Relaxed structures: P-3m1 Ag2F(10-10) on P42/mnm MgSb2O6(001)

5 cells of Ag2F(10-10) on 4 of MgSb2O6(001), with [1-21-3] along [110]; the film is strained by +2.9% and −1.0% in the plane and −1.3% along its normal. The learned potential PET-MAD placed the film on the substrate, for up to three pairs of terminations. DFT then relaxed up to 6 Å on each side of the interface, with the rest of the substrate held and the rest of the film rigid, and the same atoms of each slab alone.

The interface (50 Ag, 25 F, 16 Mg, 96 O and 32 Sb atoms), relaxed in r2SCAN+rVV10:
219
Lattice="4.6503 4.6503 0 -9.3006 9.3006 0 0 0 44.8" pbc="T T F"
O -1.277 3.37 7.125
O -3.37 5.928 7.129
O 1.28 5.928 7.129
O -5.927 8.02 7.125
O -1.277 8.02 7.125
O -8.02 10.578 7.129
O -3.37 10.578 7.129
O -5.927 12.67 7.125
Sb 0 0 7.565
Sb -4.65 4.65 7.565
Sb 0 4.65 7.565
Sb -4.65 9.3 7.565
Mg 2.325 2.324 8.739
Mg -2.326 6.974 8.739
Mg 2.324 6.974 8.739
Mg -2.326 11.624 8.739
O 0.914 3.735 9.04
O -0.915 5.564 9.041
O 3.736 5.564 9.041
O -3.736 8.385 9.04
O 0.914 8.385 9.04
O -5.565 10.214 9.041
O -0.915 10.214 9.041
O -3.736 13.035 9.04
O 1.405 1.403 10.538
O -1.405 3.246 10.537
O 3.245 3.246 10.537
O -3.246 6.054 10.538
O 1.405 6.054 10.538
O -6.056 7.896 10.537
O -1.405 7.896 10.537
O -3.246 10.704 10.538
Sb -4.649 4.649 10.577
Sb 0.001 4.649 10.577
Sb -9.299 9.299 10.577
Sb -4.649 9.299 10.577
O -0.921 0.924 12.042
Sb -2.325 2.325 12.036
Sb 2.326 2.325 12.036
O -3.727 3.727 12.043
O 0.923 3.727 12.043
O -5.571 5.574 12.042
O -0.921 5.574 12.042
Sb -6.975 6.975 12.036
Sb -2.325 6.975 12.036
O -8.377 8.378 12.043
O -3.727 8.378 12.043
O -5.571 10.225 12.042
Mg 0 0 13.605
O 1.437 1.437 13.605
O -1.437 3.213 13.605
O 3.213 3.213 13.605
Mg -4.65 4.65 13.605
Mg 0 4.65 13.605
O -3.213 6.087 13.605
O 1.437 6.087 13.605
O -6.087 7.864 13.605
O -1.437 7.864 13.605
Mg -4.65 9.301 13.605
O -3.213 10.737 13.605
O -0.921 0.921 15.19
Sb -2.325 2.325 15.155
Sb 2.325 2.325 15.155
O -3.729 3.729 15.19
O 0.921 3.729 15.19
O -5.571 5.571 15.19
O -0.921 5.571 15.19
Sb -6.975 6.975 15.155
Sb -2.325 6.975 15.155
O -8.38 8.38 15.19
O -3.729 8.38 15.19
O -5.571 10.221 15.19
O 1.404 1.404 16.646
O -1.404 3.246 16.646
O 3.246 3.246 16.646
O -3.246 6.055 16.646
O 1.404 6.055 16.646
O -6.055 7.896 16.646
O -1.404 7.896 16.646
O -3.246 10.705 16.646
Sb 0 0 16.681
Sb -4.65 4.65 16.681
Sb 0 4.65 16.681
Sb -4.65 9.301 16.681
O -0.888 0.888 18.232
Mg -2.325 2.325 18.232
Mg 2.325 2.325 18.232
O -3.762 3.762 18.232
O 0.888 3.762 18.232
O -5.539 5.539 18.232
O -0.888 5.539 18.232
Mg -6.975 6.975 18.232
Mg -2.325 6.975 18.232
O -8.412 8.412 18.232
O -3.762 8.412 18.232
O -5.539 10.189 18.232
O -1.424 3.299 19.781
Sb 0.014 4.661 19.783
O -3.251 6.031 19.798
O 1.421 6.057 19.797
O -6.048 7.862 19.821
O -1.431 7.912 19.811
Sb -9.296 9.297 19.786
Sb -4.666 9.285 19.803
Sb -0.015 9.296 19.789
O -7.883 10.697 19.797
O -3.251 10.678 19.827
O -6.044 12.545 19.825
O -0.846 1.033 21.246
Sb -2.304 2.357 21.244
O 0.912 3.731 21.259
O -5.571 5.576 21.303
O -0.904 5.588 21.274
Sb -2.339 6.947 21.266
O -3.785 8.3 21.311
O -8.316 8.424 21.273
O 0.905 8.37 21.277
O -5.578 10.173 21.299
Sb -6.985 11.602 21.322
Sb -2.347 11.612 21.3
O 3.348 3.413 22.599
O -1.406 3.303 22.823
O -3.204 5.971 22.836
O 1.486 6.084 22.772
O -1.473 7.845 22.809
O -3.291 10.617 22.794
Mg 0.133 0.224 22.892
Mg 0.13 4.618 22.938
O -7.72 10.855 22.932
O -6.233 7.825 22.97
Mg -4.731 9.202 23.021
Mg -0.049 9.258 22.967
Sb -2.308 2.398 24.281
Sb -2.288 6.841 24.301
Sb -2.534 11.444 24.387
Sb -6.126 12.106 24.424
O -0.813 5.666 24.517
O 3.61 5.663 24.529
O 0.863 8.186 24.523
O -1.018 10.184 24.545
O -4.216 12.792 24.474
O -5.553 10.287 24.588
O 1.472 3.666 24.729
O -3.544 8.179 24.744
Ag 0.608 1.855 25.8
F -1.525 3.338 25.9
Ag 0.668 5.455 26.048
F -2.979 5.907 26.033
Ag -6.819 9.226 26.068
Ag -0.413 8.814 26.206
Ag -5.01 7.196 26.314
F -5.896 12.153 26.498
F 2.489 5.499 27.229
Ag -3.154 11.177 27.152
F -4.424 9.334 27.294
Ag -4.52 13.72 27.619
Ag -2.512 8.114 27.746
Ag -1.533 5.316 27.805
Ag -0.759 2.532 28.026
Ag -7.337 11.105 28.351
Ag 0.097 7.421 28.514
Ag -0.92 10.213 28.627
Ag 1.009 4.558 28.749
Ag -6.418 8.393 28.67
F -3.363 4.753 29.263
F -4.223 7.458 29.345
F 3.162 3.758 29.381
F 2.07 6.671 29.577
F -5.355 10.357 29.567
Ag -3.158 9.52 30.218
Ag -4.013 12.233 30.158
Ag -0.245 1.073 30.286
Ag -1.244 3.935 30.346
Ag -2.131 6.714 30.28
Ag -6.086 6.918 31.141
Ag -0.499 8.812 31.134
Ag 1.396 3.169 31.164
Ag 0.43 6.015 31.195
Ag -6.997 9.699 31.184
F -2.977 3.296 31.957
F 2.603 5.156 31.957
F -3.907 6.086 31.957
F -4.837 8.876 31.957
F -5.767 11.666 31.957
Ag -0.829 2.526 32.806
Ag -1.759 5.316 32.806
Ag -2.689 8.106 32.806
Ag -3.619 10.896 32.806
Ag -4.549 13.687 32.806
Ag 1.786 1.819 33.712
Ag 0.856 4.609 33.712
Ag -0.074 7.399 33.712
Ag -6.584 8.329 33.712
Ag -1.004 10.189 33.712
F 2.814 3.719 34.757
F -3.696 4.649 34.757
F 1.884 6.509 34.757
F -4.626 7.439 34.757
F -5.556 10.229 34.757
Ag -0.497 1.085 35.206
Ag -1.427 3.875 35.206
Ag -2.357 6.665 35.206
Ag -3.287 9.456 35.206
Ag -4.217 12.246 35.206
Ag 0.92 3.107 36.523
Ag -0.01 5.897 36.523
Ag -6.521 6.827 36.523
Ag -0.94 8.687 36.523
Ag -7.451 9.617 36.523
Ag -1.567 2.279 37.475
Ag 4.013 4.139 37.475
Ag -2.497 5.069 37.475
Ag -3.427 7.859 37.475
Ag -4.357 10.649 37.475
F 1.843 4.969 37.639
F -4.667 5.899 37.639
F 0.913 7.759 37.639
F -5.597 8.689 37.639
F -6.527 11.479 37.639

The strained slab of P-3m1 Ag2F(10-10) alone (50 Ag and 25 F atoms), relaxed in r2SCAN+rVV10:
75
Lattice="4.6503 4.6503 0 -9.3006 9.3006 0 0 0 25.6" pbc="T T F"
F -2.143 3.564 7.15
F 3.437 5.423 7.152
F -3.075 6.353 7.15
F -4.004 9.143 7.152
F -4.938 11.932 7.153
Ag 2.198 3.459 7.357
Ag -4.311 4.388 7.356
Ag 1.27 6.249 7.356
Ag -5.242 7.179 7.356
Ag -6.172 9.967 7.356
Ag -0.284 2.633 8.268
Ag -1.213 5.423 8.265
Ag -2.143 8.213 8.266
Ag -8.655 9.142 8.267
Ag -3.074 11.003 8.266
Ag 1.108 4.646 9.619
Ag -5.403 5.574 9.619
Ag 0.178 7.435 9.619
Ag -6.333 8.364 9.619
Ag -7.262 11.155 9.619
F 3.394 3.862 10
F -3.116 4.793 9.998
F 2.465 6.652 9.999
F -4.046 7.582 10
F -4.976 10.373 10
Ag -0.252 1.101 11.036
Ag -1.182 3.892 11.036
Ag -2.112 6.682 11.036
Ag -3.042 9.472 11.036
Ag -3.973 12.262 11.036
Ag 1.348 3.174 12.03
Ag 0.418 5.964 12.031
Ag -6.092 6.894 12.03
Ag -0.512 8.754 12.03
Ag -7.022 9.684 12.031
F -3.007 3.252 12.77
F 2.573 5.112 12.77
F -3.938 6.042 12.77
F -4.867 8.832 12.77
F -5.798 11.622 12.77
Ag -0.859 2.482 13.62
Ag -1.789 5.272 13.62
Ag -2.719 8.062 13.62
Ag -3.649 10.852 13.62
Ag -4.579 13.643 13.62
Ag 1.756 1.774 14.526
Ag 0.826 4.565 14.526
Ag -0.104 7.355 14.526
Ag -6.614 8.285 14.526
Ag -1.034 10.145 14.526
F 2.784 3.675 15.571
F -3.727 4.605 15.571
F 1.854 6.465 15.571
F -4.657 7.395 15.571
F -5.587 10.185 15.571
Ag -0.527 1.041 16.02
Ag -1.457 3.831 16.02
Ag -2.387 6.621 16.02
Ag -3.317 9.411 16.02
Ag -4.247 12.202 16.02
Ag 0.89 3.063 17.337
Ag -0.04 5.853 17.337
Ag -6.551 6.783 17.337
Ag -0.971 8.643 17.337
Ag -7.481 9.573 17.337
Ag -1.597 2.234 18.289
Ag 3.983 4.095 18.289
Ag -2.527 5.025 18.289
Ag -3.457 7.815 18.289
Ag -4.387 10.605 18.289
F 1.813 4.925 18.453
F -4.697 5.855 18.453
F 0.883 7.715 18.453
F -5.628 8.645 18.453
F -6.558 11.435 18.453
